Relaxed structures from a DFT study of Mo(NtBu)2(NMe2)2 adsorbed on hydroxylated anatase TiO2(001), with 4.7 terminal OH per nm²

They can include metastable forms and reference structures, such as a clean host or a free molecule. Learned potentials proposed many of the starting structures, and made any amorphous part.

A slab (C12H54MoN4O156Ti72), relaxed in r2SCAN+rVV10 with the first 126 atoms held:
299
Lattice="16.0162 0 0 0 16.0162 0 0 0 36" pbc="T T F"
H 9.958 5.551 5
H 1.95 13.559 5
H 14.754 0.463 5.51
H 6.746 8.471 5.51
H 10.25 1.409 5.616
H 2.242 9.417 5.616
O 10.219 4.954 5.709
H 6.497 6.484 5.725
O 2.211 12.962 5.709
H 14.505 14.492 5.725
H 12.298 1.502 5.768
O 13.131 2.053 5.821
H 9.249 3.735 5.76
O 5.84 5.739 5.788
O 7.384 7.803 5.818
H 4.29 9.51 5.768
O 5.123 10.061 5.821
H 1.241 11.743 5.76
O 13.848 13.747 5.788
O 15.392 15.811 5.818
O 10.915 0.749 5.883
O 8.667 2.93 5.881
O 2.907 8.757 5.883
O 0.658 10.938 5.881
O 6.492 1.167 6.598
O 1.571 1.506 6.622
O 3.839 3.863 6.621
O 14.852 4.218 6.598
O 1.2 6.479 6.627
O 14.5 9.176 6.598
O 9.579 9.515 6.622
O 11.848 11.871 6.621
O 6.844 12.226 6.598
O 9.208 14.487 6.627
O 12.167 6.858 6.658
O 4.159 14.866 6.658
Ti 13.693 2.987 7.22
Ti 5.073 5.052 7.205
Ti 11.011 5.653 7.233
Ti 5.685 10.995 7.22
Ti 13.081 13.06 7.205
Ti 3.003 13.661 7.233
Ti 0.365 0.361 7.269
Ti 7.715 2.343 7.252
Ti 2.356 7.69 7.28
Ti 8.373 8.369 7.269
Ti 15.723 10.351 7.252
Ti 10.364 15.698 7.28
Ti 5.368 0.027 7.417
Ti 2.706 2.705 7.414
Ti 0.011 5.345 7.405
Ti 13.376 8.035 7.417
Ti 10.714 10.713 7.414
Ti 8.019 13.353 7.405
O 12.133 4.129 7.643
O 9.47 6.822 7.65
O 4.125 12.137 7.643
O 1.462 14.83 7.65
O 6.531 3.824 7.693
O 3.888 6.589 7.657
O 14.539 11.832 7.693
O 11.896 14.597 7.657
O 9.057 1.023 7.778
O 4.028 1.355 7.785
O 14.994 1.624 7.752
O 1.326 3.99 7.78
O 14.694 6.686 7.775
O 1.049 9.031 7.778
O 12.036 9.363 7.785
O 6.986 9.632 7.752
O 9.335 11.998 7.78
O 6.686 14.694 7.775
O 0.06 0.046 9.237
O 10.711 0.019 9.233
O 8.052 2.701 9.218
O 13.377 2.707 9.204
O 5.367 5.364 9.187
O 10.733 5.395 9.197
O 2.703 8.027 9.233
O 8.069 8.054 9.237
O 0.044 10.709 9.218
O 5.369 10.715 9.204
O 2.725 13.403 9.197
O 13.375 13.373 9.187
O 5.392 0.047 9.333
O 2.711 2.708 9.337
O 0.035 5.372 9.328
O 13.4 8.055 9.333
O 10.719 10.716 9.337
O 8.043 13.38 9.328
Ti 6.707 4.029 9.633
Ti 12.032 4.013 9.639
Ti 4.057 6.707 9.639
Ti 9.362 6.693 9.65
Ti 4.024 12.021 9.639
Ti 14.715 12.037 9.633
Ti 1.354 14.701 9.65
Ti 12.065 14.715 9.639
Ti 4.034 1.363 9.728
Ti 9.363 1.35 9.663
Ti 14.718 1.375 9.658
Ti 1.37 4.038 9.727
Ti 14.708 6.693 9.728
Ti 1.355 9.358 9.663
Ti 6.71 9.383 9.658
Ti 12.042 9.371 9.728
Ti 9.378 12.046 9.727
Ti 6.7 14.701 9.728
O 2.705 0.021 10.096
O 8.034 0.018 10.125
O 13.389 0.027 10.058
O 0.03 2.708 10.119
O 5.373 2.7 10.103
O 10.705 2.7 10.059
O 2.707 5.369 10.093
O 8.041 5.367 10.06
O 13.372 5.361 10.093
O 0.026 8.026 10.125
O 5.381 8.035 10.058
O 10.713 8.029 10.096
O 2.697 10.708 10.059
O 8.038 10.716 10.119
O 13.381 10.708 10.103
O 0.033 13.375 10.06
O 5.364 13.369 10.093
O 10.715 13.377 10.093
O 12.068 3.994 11.627
O 9.34 6.734 11.621
O 4.014 12.051 11.628
O 1.387 14.683 11.648
O 4.033 1.386 11.687
O 9.361 1.386 11.695
O 14.7 1.371 11.656
O 1.386 4.008 11.67
O 6.72 4.026 11.672
O 4.045 6.697 11.67
O 14.705 6.696 11.695
O 1.387 9.347 11.683
O 6.703 9.362 11.654
O 12.053 9.36 11.688
O 9.35 12.055 11.67
O 14.694 12.057 11.665
O 6.725 14.682 11.696
O 12.06 14.713 11.673
Ti 0.034 2.668 12.041
Ti 13.372 5.34 12.03
Ti 10.694 8.024 12.027
Ti 8.012 10.706 12.04
Ti 5.316 13.408 12.042
Ti 2.744 15.986 12.044
Ti 8.059 0.045 12.11
Ti 13.346 0.048 12.101
Ti 5.4 2.709 12.107
Ti 10.683 2.743 12.122
Ti 8.059 5.347 12.075
Ti 2.707 5.367 12.092
Ti 5.367 8.017 12.092
Ti 0.042 8.053 12.123
Ti 2.72 10.682 12.075
Ti 13.397 10.711 12.122
Ti 0.003 13.365 12.068
Ti 10.73 13.37 12.082
O 1.379 1.332 12.438
O 14.733 4.018 12.431
O 12.02 6.672 12.4
O 9.384 9.401 12.424
O 1.338 12.019 12.437
O 6.644 12.02 12.443
O 4.076 14.74 12.437
O 6.661 1.308 12.546
O 9.426 4.111 12.45
O 1.357 6.685 12.528
O 6.718 6.741 12.526
O 4.081 9.384 12.527
O 12.052 12.037 12.526
O 9.377 14.716 12.51
O 14.761 14.771 12.497
O 12.056 1.379 12.56
O 4.059 4.024 12.558
O 14.724 9.368 12.579
O 2.818 0.081 14.013
O 0.056 2.684 14.005
O 2.411 5.083 13.989
O 13.356 5.324 13.966
O 8.176 5.527 14.01
O 10.667 7.999 13.97
O 8.009 10.694 13.997
O 2.823 10.836 13.995
O 10.435 13.093 13.967
O 0.029 13.384 14.047
O 5.354 13.423 14.04
O 13.483 0.105 14.089
O 10.811 2.86 14.07
O 15.935 7.88 14.113
O 5.435 8.097 14.121
O 13.197 10.55 14.075
O 5.38 2.694 14.159
O 8.066 16.003 14.151
Ti 1.408 1.364 14.321
Ti 14.7 4.004 14.345
Ti 12.001 6.646 14.315
Ti 9.365 9.364 14.332
Ti 6.672 12.03 14.325
Ti 1.58 12.282 14.372
Ti 12.3 1.672 14.536
Ti 3.724 3.771 14.516
Ti 1.022 6.362 14.487
Ti 6.976 7.02 14.489
Ti 4.3 9.668 14.53
Ti 11.704 11.712 14.503
Ti 9.085 14.391 14.454
Ti 4.101 14.76 14.536
Ti 14.989 15.013 14.454
Ti 6.662 1.354 14.552
H 8.945 1.948 14.623
O 8.23 2.603 14.608
Ti 9.491 4.29 14.619
Ti 14.373 9.04 14.559
O 2.733 13.522 14.742
O 0.239 0.118 15.018
O 10.838 5.455 15.026
O 7.854 13.239 15.01
O 5.419 0.037 15.111
O 2.591 2.511 15.137
O 13.545 2.841 15.128
O 15.839 5.191 15.133
O 13.168 7.814 15.104
O 8.176 8.191 15.095
O 10.518 10.502 15.143
O 5.494 10.877 15.124
O 4.245 4.748 15.921
O 2.088 6.905 15.89
O 12.245 12.677 15.903
O 10.153 14.804 15.919
H 10.985 0.131 16.02
O 11.538 0.959 15.956
H 5.098 5.269 16.006
O 6.458 6.05 15.976
H 2.866 8.288 16.026
O 3.453 9.094 15.982
O 15.051 9.783 16.003
H 15.769 10.472 16.05
O 1.041 11.442 15.966
H 13.042 13.281 15.97
O 14.332 14.175 15.989
H 2.776 6.248 16.113
H 10.835 14.121 16.083
H 7.187 5.47 16.283
H 1.701 10.813 16.298
O 8.883 4.429 16.396
H 14.957 13.586 16.43
H 6.719 3.454 16.59
H 1.887 15.122 16.562
H 2.929 0.541 16.717
N 6.935 1.355 16.709
N 3.958 14.698 16.709
H 8.828 0.446 16.915
H 5.204 2.579 16.902
H 9.439 5.047 16.884
H 8.835 2.231 16.995
H 4.567 12.693 16.993
C 2.783 15.524 17.044
C 6.273 2.608 17.115
H 8.7 12.438 17.128
H 2.813 12.965 17.086
C 8.295 1.324 17.27
C 3.793 13.379 17.337
Mo 5.741 15.707 17.271
H 7.111 11.741 17.499
N 6.858 14.41 17.612
C 7.975 12.261 17.921
H 2.631 15.532 18.126
H 6.402 2.763 18.191
H 9.435 14.596 18.256
H 8.245 1.277 18.364
H 3.857 13.474 18.426
C 7.548 13.573 18.586
H 8.428 11.608 18.67
N 5.158 0.324 18.783
C 8.782 14.33 19.087
H 2.995 1.85 19.195
H 4.423 2.881 19.34
H 5.75 12.7 19.443
H 8.484 15.241 19.609
C 3.853 2.09 19.825
C 6.622 13.271 19.765
H 9.338 13.697 19.782
C 4.717 0.843 20.055
H 6.288 14.199 20.224
H 2.982 15.556 20.229
H 6.56 1.948 20.38
H 7.16 12.684 20.512
H 3.483 2.469 20.78
C 3.887 15.796 20.787
C 5.952 1.2 20.891
H 4.456 14.879 20.934
H 6.568 0.317 21.067
H 3.589 0.164 21.765
H 5.644 1.607 21.856

A slab (C12H54MoN4O156Ti72), relaxed in r2SCAN+rVV10 with the first 126 atoms held:
299
Lattice="16.0162 0 0 0 16.0162 0 0 0 36" pbc="T T F"
H 9.958 5.551 5
H 1.95 13.559 5
H 14.754 0.463 5.51
H 6.746 8.471 5.51
H 10.25 1.409 5.616
H 2.242 9.417 5.616
O 10.219 4.954 5.709
H 6.497 6.484 5.725
O 2.211 12.962 5.709
H 14.505 14.492 5.725
H 12.298 1.502 5.768
O 13.131 2.053 5.821
H 9.249 3.735 5.76
O 5.84 5.739 5.788
O 7.384 7.803 5.818
H 4.29 9.51 5.768
O 5.123 10.061 5.821
H 1.241 11.743 5.76
O 13.848 13.747 5.788
O 15.392 15.811 5.818
O 10.915 0.749 5.883
O 8.667 2.93 5.881
O 2.907 8.757 5.883
O 0.658 10.938 5.881
O 6.492 1.167 6.598
O 1.571 1.506 6.622
O 3.839 3.863 6.621
O 14.852 4.218 6.598
O 1.2 6.479 6.627
O 14.5 9.176 6.598
O 9.579 9.515 6.622
O 11.848 11.871 6.621
O 6.844 12.226 6.598
O 9.208 14.487 6.627
O 12.167 6.858 6.658
O 4.159 14.866 6.658
Ti 13.693 2.987 7.22
Ti 5.073 5.052 7.205
Ti 11.011 5.653 7.233
Ti 5.685 10.995 7.22
Ti 13.081 13.06 7.205
Ti 3.003 13.661 7.233
Ti 0.365 0.361 7.269
Ti 7.715 2.343 7.252
Ti 2.356 7.69 7.28
Ti 8.373 8.369 7.269
Ti 15.723 10.351 7.252
Ti 10.364 15.698 7.28
Ti 5.368 0.027 7.417
Ti 2.706 2.705 7.414
Ti 0.011 5.345 7.405
Ti 13.376 8.035 7.417
Ti 10.714 10.713 7.414
Ti 8.019 13.353 7.405
O 12.133 4.129 7.643
O 9.47 6.822 7.65
O 4.125 12.137 7.643
O 1.462 14.83 7.65
O 6.531 3.824 7.693
O 3.888 6.589 7.657
O 14.539 11.832 7.693
O 11.896 14.597 7.657
O 9.057 1.023 7.778
O 4.028 1.355 7.785
O 14.994 1.624 7.752
O 1.326 3.99 7.78
O 14.694 6.686 7.775
O 1.049 9.031 7.778
O 12.036 9.363 7.785
O 6.986 9.632 7.752
O 9.335 11.998 7.78
O 6.686 14.694 7.775
O 0.06 0.046 9.237
O 10.711 0.019 9.233
O 8.052 2.701 9.218
O 13.377 2.707 9.204
O 5.367 5.364 9.187
O 10.733 5.395 9.197
O 2.703 8.027 9.233
O 8.069 8.054 9.237
O 0.044 10.709 9.218
O 5.369 10.715 9.204
O 2.725 13.403 9.197
O 13.375 13.373 9.187
O 5.392 0.047 9.333
O 2.711 2.708 9.337
O 0.035 5.372 9.328
O 13.4 8.055 9.333
O 10.719 10.716 9.337
O 8.043 13.38 9.328
Ti 6.707 4.029 9.633
Ti 12.032 4.013 9.639
Ti 4.057 6.707 9.639
Ti 9.362 6.693 9.65
Ti 4.024 12.021 9.639
Ti 14.715 12.037 9.633
Ti 1.354 14.701 9.65
Ti 12.065 14.715 9.639
Ti 4.034 1.363 9.728
Ti 9.363 1.35 9.663
Ti 14.718 1.375 9.658
Ti 1.37 4.038 9.727
Ti 14.708 6.693 9.728
Ti 1.355 9.358 9.663
Ti 6.71 9.383 9.658
Ti 12.042 9.371 9.728
Ti 9.378 12.046 9.727
Ti 6.7 14.701 9.728
O 2.705 0.021 10.096
O 8.034 0.018 10.125
O 13.389 0.027 10.058
O 0.03 2.708 10.119
O 5.373 2.7 10.103
O 10.705 2.7 10.059
O 2.707 5.369 10.093
O 8.041 5.367 10.06
O 13.372 5.361 10.093
O 0.026 8.026 10.125
O 5.381 8.035 10.058
O 10.713 8.029 10.096
O 2.697 10.708 10.059
O 8.038 10.716 10.119
O 13.381 10.708 10.103
O 0.033 13.375 10.06
O 5.364 13.369 10.093
O 10.715 13.377 10.093
O 12.037 4.035 11.603
O 9.371 6.676 11.632
O 4.072 12.001 11.605
O 1.358 14.7 11.63
O 4.072 1.315 11.685
O 9.377 1.376 11.695
O 14.705 1.354 11.652
O 1.338 4.058 11.688
O 6.701 4.051 11.688
O 4.066 6.689 11.659
O 14.708 6.685 11.697
O 1.375 9.375 11.691
O 6.669 9.382 11.654
O 12.026 9.385 11.703
O 9.403 12.005 11.689
O 14.752 12.029 11.666
O 6.69 14.704 11.697
O 12.047 14.737 11.661
Ti 0.018 2.695 12.032
Ti 13.352 5.372 12.03
Ti 10.648 8.063 12.045
Ti 5.39 13.34 12.035
Ti 2.713 16.009 12.021
Ti 13.371 0.025 12.099
Ti 8.045 0.064 12.121
Ti 5.359 2.722 12.123
Ti 10.721 2.71 12.076
Ti 2.751 5.344 12.1
Ti 8.023 5.367 12.105
Ti 0.062 8.043 12.116
Ti 5.376 8.016 12.084
Ti 8.083 10.639 12.056
Ti 2.713 10.715 12.065
Ti 13.416 10.712 12.11
Ti 0.021 13.366 12.087
Ti 10.724 13.394 12.084
O 1.381 1.364 12.38
O 3.982 3.976 12.446
O 14.669 4.006 12.424
O 12.021 6.705 12.434
O 9.321 9.311 12.445
O 4.025 14.652 12.42
O 12.06 1.366 12.533
O 9.396 4.066 12.506
O 1.35 6.677 12.538
O 6.755 6.768 12.536
O 14.713 9.33 12.546
O 4.037 9.351 12.529
O 6.742 12.018 12.455
O 1.392 12.078 12.492
O 12.112 12.098 12.477
O 9.334 14.697 12.503
O 14.738 14.73 12.545
O 6.705 1.352 12.583
O 0.01 2.669 13.974
O 11.006 3.002 13.964
O 13.333 5.333 13.991
O 10.607 7.974 14.014
O 2.971 11.012 13.952
O 10.547 13.239 13.986
O 5.355 13.324 13.993
O 2.696 16.012 13.958
O 13.484 0.129 14.099
O 5.229 2.589 14.081
O 2.615 5.261 14.068
O 8.09 5.374 14.123
O 15.983 7.928 14.122
O 8.006 10.591 14.056
O 13.346 10.661 14.055
O 0.168 13.485 14.087
O 7.956 15.919 14.126
O 5.345 8.026 14.151
Ti 1.406 1.381 14.274
Ti 14.687 4.008 14.328
Ti 12.023 6.701 14.324
Ti 6.699 11.982 14.338
Ti 4.051 14.693 14.336
Ti 11.823 11.822 14.431
Ti 12.339 1.682 14.506
Ti 9.695 4.341 14.466
Ti 1.052 6.397 14.483
Ti 14.429 9.095 14.54
Ti 4.257 9.667 14.478
Ti 1.698 12.382 14.46
Ti 9.053 14.388 14.467
Ti 15.024 15.039 14.509
Ti 6.397 1.076 14.555
Ti 3.825 3.871 14.623
H 6.15 4.479 14.558
O 5.486 5.182 14.61
Ti 6.686 6.782 14.569
Ti 9.335 9.31 14.557
O 10.64 10.573 14.761
O 2.578 2.55 14.943
O 0.217 0.174 15.071
O 15.891 5.183 15.056
O 10.831 5.551 15.136
O 13.194 7.884 15.057
O 8.021 7.984 15.134
O 5.504 10.8 15.067
O 7.89 13.164 15.078
O 2.856 13.569 15.146
O 5.196 15.861 15.117
O 13.569 2.836 15.154
O 11.345 1.132 15.879
O 9.214 3.255 15.884
O 3.222 9.189 15.866
O 1.147 11.327 15.863
O 10.044 14.94 15.938
H 10.81 0.286 15.959
O 7.071 1.832 15.999
H 7.873 2.422 16.044
O 1.925 6.997 16.014
H 2.679 8.348 15.969
O 15.07 9.785 16.033
O 12.292 12.624 15.977
O 14.338 14.251 16.04
H 9.89 2.574 16.075
H 15.798 10.456 16.075
H 1.8 10.624 16.062
H 13.063 13.236 16.084
H 10.726 14.287 16.178
H 2.538 6.344 16.382
O 3.86 4.175 16.451
H 11.598 8.874 16.569
N 6.483 6.7 16.729
H 10.542 7.443 16.711
N 9.531 9.31 16.728
H 14.969 13.949 16.703
H 6.482 4.576 16.76
H 3.28 3.572 16.927
H 8.097 5.321 16.869
H 4.536 5.983 17.049
H 4.68 7.771 16.968
C 10.7 8.471 17.047
H 8.971 11.329 17.018
H 10.715 11.016 17.135
H 5.341 12.015 17.101
C 7.053 5.413 17.17
C 5.142 6.85 17.314
Mo 7.744 8.327 17.289
C 9.723 10.622 17.368
N 6.69 9.677 17.624
H 6.999 12.329 17.659
H 4.072 9.999 17.903
C 6.006 11.993 17.963
H 10.858 8.451 18.129
H 7.012 5.348 18.261
H 5.217 6.889 18.408
H 9.64 10.521 18.455
C 6.056 10.584 18.57
H 5.627 12.695 18.709
N 8.311 7.672 18.799
C 4.631 10.088 18.834
H 10.531 6.205 19.203
H 9.123 5.137 19.263
H 4.649 9.114 19.326
H 4.118 10.796 19.488
H 7.848 11 19.726
C 9.663 5.918 19.798
C 6.838 10.618 19.882
C 8.762 7.131 20.058
H 10.433 8.512 20.256
H 6.905 9.617 20.305
H 6.971 5.935 20.369
H 6.331 11.268 20.598
H 10.017 5.505 20.745
C 9.552 8.204 20.82
C 7.538 6.711 20.884
H 8.937 9.083 21.01
H 6.878 7.561 21.061
H 7.862 6.316 21.848
H 9.886 7.798 21.777

A slab (C12H54MoN4O156Ti72), relaxed in r2SCAN+rVV10 with the first 126 atoms held:
299
Lattice="16.0162 0 0 0 16.0162 0 0 0 36" pbc="T T F"
H 9.958 5.551 5
H 1.95 13.559 5
H 14.754 0.463 5.51
H 6.746 8.471 5.51
H 10.25 1.409 5.616
H 2.242 9.417 5.616
O 10.219 4.954 5.709
H 6.497 6.484 5.725
O 2.211 12.962 5.709
H 14.505 14.492 5.725
H 12.298 1.502 5.768
O 13.131 2.053 5.821
H 9.249 3.735 5.76
O 5.84 5.739 5.788
O 7.384 7.803 5.818
H 4.29 9.51 5.768
O 5.123 10.061 5.821
H 1.241 11.743 5.76
O 13.848 13.747 5.788
O 15.392 15.811 5.818
O 10.915 0.749 5.883
O 8.667 2.93 5.881
O 2.907 8.757 5.883
O 0.658 10.938 5.881
O 6.492 1.167 6.598
O 1.571 1.506 6.622
O 3.839 3.863 6.621
O 14.852 4.218 6.598
O 1.2 6.479 6.627
O 14.5 9.176 6.598
O 9.579 9.515 6.622
O 11.848 11.871 6.621
O 6.844 12.226 6.598
O 9.208 14.487 6.627
O 12.167 6.858 6.658
O 4.159 14.866 6.658
Ti 13.693 2.987 7.22
Ti 5.073 5.052 7.205
Ti 11.011 5.653 7.233
Ti 5.685 10.995 7.22
Ti 13.081 13.06 7.205
Ti 3.003 13.661 7.233
Ti 0.365 0.361 7.269
Ti 7.715 2.343 7.252
Ti 2.356 7.69 7.28
Ti 8.373 8.369 7.269
Ti 15.723 10.351 7.252
Ti 10.364 15.698 7.28
Ti 5.368 0.027 7.417
Ti 2.706 2.705 7.414
Ti 0.011 5.345 7.405
Ti 13.376 8.035 7.417
Ti 10.714 10.713 7.414
Ti 8.019 13.353 7.405
O 12.133 4.129 7.643
O 9.47 6.822 7.65
O 4.125 12.137 7.643
O 1.462 14.83 7.65
O 6.531 3.824 7.693
O 3.888 6.589 7.657
O 14.539 11.832 7.693
O 11.896 14.597 7.657
O 9.057 1.023 7.778
O 4.028 1.355 7.785
O 14.994 1.624 7.752
O 1.326 3.99 7.78
O 14.694 6.686 7.775
O 1.049 9.031 7.778
O 12.036 9.363 7.785
O 6.986 9.632 7.752
O 9.335 11.998 7.78
O 6.686 14.694 7.775
O 0.06 0.046 9.237
O 10.711 0.019 9.233
O 8.052 2.701 9.218
O 13.377 2.707 9.204
O 5.367 5.364 9.187
O 10.733 5.395 9.197
O 2.703 8.027 9.233
O 8.069 8.054 9.237
O 0.044 10.709 9.218
O 5.369 10.715 9.204
O 2.725 13.403 9.197
O 13.375 13.373 9.187
O 5.392 0.047 9.333
O 2.711 2.708 9.337
O 0.035 5.372 9.328
O 13.4 8.055 9.333
O 10.719 10.716 9.337
O 8.043 13.38 9.328
Ti 6.707 4.029 9.633
Ti 12.032 4.013 9.639
Ti 4.057 6.707 9.639
Ti 9.362 6.693 9.65
Ti 4.024 12.021 9.639
Ti 14.715 12.037 9.633
Ti 1.354 14.701 9.65
Ti 12.065 14.715 9.639
Ti 4.034 1.363 9.728
Ti 9.363 1.35 9.663
Ti 14.718 1.375 9.658
Ti 1.37 4.038 9.727
Ti 14.708 6.693 9.728
Ti 1.355 9.358 9.663
Ti 6.71 9.383 9.658
Ti 12.042 9.371 9.728
Ti 9.378 12.046 9.727
Ti 6.7 14.701 9.728
O 2.705 0.021 10.096
O 8.034 0.018 10.125
O 13.389 0.027 10.058
O 0.03 2.708 10.119
O 5.373 2.7 10.103
O 10.705 2.7 10.059
O 2.707 5.369 10.093
O 8.041 5.367 10.06
O 13.372 5.361 10.093
O 0.026 8.026 10.125
O 5.381 8.035 10.058
O 10.713 8.029 10.096
O 2.697 10.708 10.059
O 8.038 10.716 10.119
O 13.381 10.708 10.103
O 0.033 13.375 10.06
O 5.364 13.369 10.093
O 10.715 13.377 10.093
O 14.705 1.374 11.641
O 12.053 4.003 11.631
O 9.354 6.722 11.613
O 4.006 12.055 11.63
O 4.036 1.374 11.683
O 9.362 1.383 11.694
O 1.38 4.029 11.692
O 6.717 4.025 11.693
O 4.044 6.708 11.666
O 14.69 6.697 11.675
O 1.381 9.354 11.69
O 6.708 9.36 11.653
O 12.057 9.357 11.691
O 9.358 12.05 11.673
O 14.695 12.058 11.659
O 1.383 14.68 11.653
O 6.72 14.683 11.696
O 12.072 14.705 11.677
Ti 0.038 2.674 12.041
Ti 13.368 5.345 12.029
Ti 10.697 8.022 12.029
Ti 8.02 10.709 12.041
Ti 5.308 13.405 12.043
Ti 2.74 15.986 12.046
Ti 8.062 0.03 12.102
Ti 13.364 0.055 12.097
Ti 5.366 2.717 12.123
Ti 10.698 2.725 12.121
Ti 2.71 5.396 12.104
Ti 8.053 5.366 12.079
Ti 0.027 8.047 12.109
Ti 5.375 8.024 12.094
Ti 2.713 10.683 12.087
Ti 13.403 10.708 12.116
Ti 10.749 13.366 12.085
Ti 16.014 13.363 12.067
O 1.383 1.337 12.434
O 14.72 4.016 12.425
O 12.017 6.671 12.409
O 9.38 9.392 12.423
O 6.641 12.02 12.44
O 4.067 14.734 12.446
O 6.706 1.335 12.527
O 12.042 1.371 12.548
O 9.393 4.064 12.475
O 1.353 6.698 12.523
O 6.714 6.722 12.521
O 4.08 9.387 12.524
O 1.331 12.027 12.47
O 12.062 12.025 12.532
O 9.391 14.709 12.509
O 14.764 14.756 12.496
O 4.029 4.038 12.559
O 14.729 9.387 12.565
H 8.097 2.772 13.463
O 2.823 0.09 14.018
O 13.582 0.215 14.029
O 0.02 2.656 13.994
O 13.377 5.35 13.969
O 8.275 5.618 13.997
O 15.774 7.753 14.025
O 10.652 7.984 13.971
O 8.02 10.703 13.992
O 2.829 10.835 14.007
O 10.47 13.102 13.978
O 5.349 13.421 14.046
O 5.264 2.582 14.101
O 10.826 2.852 14.084
O 2.533 5.262 14.072
O 5.478 8.122 14.097
O 13.224 10.548 14.09
O 15.995 13.359 14.092
O 8.031 15.965 14.133
Ti 1.405 1.367 14.323
Ti 14.696 4.005 14.339
Ti 11.995 6.643 14.329
Ti 9.37 9.367 14.336
Ti 6.677 12.034 14.321
O 8.045 2.767 14.434
Ti 1.563 12.275 14.405
Ti 9.097 14.387 14.445
Ti 6.666 1.305 14.528
Ti 12.326 1.679 14.526
Ti 3.73 3.767 14.535
Ti 1.012 6.359 14.488
Ti 7.017 7.028 14.489
Ti 14.356 9.011 14.539
Ti 4.324 9.668 14.522
Ti 11.724 11.701 14.512
Ti 4.089 14.752 14.547
Ti 15.02 15.008 14.458
Ti 9.528 4.272 14.61
O 2.709 13.527 14.768
O 0.258 0.116 15.043
O 7.874 13.231 15.004
O 5.41 0.026 15.117
O 2.527 2.554 15.137
O 13.533 2.868 15.144
O 15.873 5.151 15.13
O 10.866 5.439 15.062
O 13.129 7.828 15.132
O 8.179 8.226 15.127
O 10.532 10.497 15.143
O 5.509 10.881 15.128
O 12.298 12.612 15.932
O 10.166 14.805 15.916
H 11.049 0.106 16
O 11.698 0.863 15.971
O 4.389 4.56 15.959
H 5.155 5.196 16.032
O 6.494 6.046 15.956
O 1.592 7.329 15.951
H 2.861 8.302 16.027
O 3.531 9.037 15.978
O 15.198 9.624 15.974
H 15.852 10.376 16.033
O 1.085 11.384 15.984
H 13.081 13.23 15.996
O 14.116 14.441 15.982
H 10.825 14.103 16.083
H 7.218 5.46 16.26
H 0.888 7.904 16.294
H 1.785 10.79 16.298
O 8.887 4.344 16.369
H 13.585 15.15 16.373
H 6.791 3.426 16.505
N 7.037 1.328 16.632
H 1.927 15.135 16.612
H 2.989 0.545 16.722
H 8.994 2.115 16.738
N 3.998 14.691 16.726
H 8.882 0.341 16.846
H 5.308 2.538 16.892
H 9.474 4.884 16.909
H 4.589 12.682 17.018
C 8.418 1.278 17.131
C 6.384 2.58 17.057
H 8.78 12.445 17.128
H 2.838 12.973 17.125
C 2.837 15.535 17.068
Mo 5.803 15.699 17.246
C 3.824 13.378 17.364
H 7.203 11.722 17.496
N 6.904 14.39 17.595
C 8.056 12.26 17.919
H 6.561 2.744 18.124
H 8.419 1.348 18.225
H 2.706 15.563 18.153
H 9.479 14.608 18.262
H 3.899 13.479 18.452
C 7.6 13.567 18.576
H 8.518 11.619 18.673
N 5.256 0.354 18.754
C 8.816 14.348 19.085
H 3.166 1.968 19.162
H 4.626 2.952 19.293
H 5.814 12.658 19.418
H 8.496 15.264 19.585
C 6.668 13.252 19.746
C 4.033 2.184 19.788
H 9.367 13.734 19.801
C 4.855 0.909 20.024
H 6.305 14.176 20.195
H 3.07 15.699 20.248
H 6.749 1.938 20.301
H 7.21 12.684 20.505
H 3.681 2.582 20.741
C 6.116 1.229 20.837
C 3.996 15.905 20.784
H 4.53 14.966 20.929
H 6.693 0.324 21.026
H 3.737 0.295 21.764
H 5.837 1.671 21.795
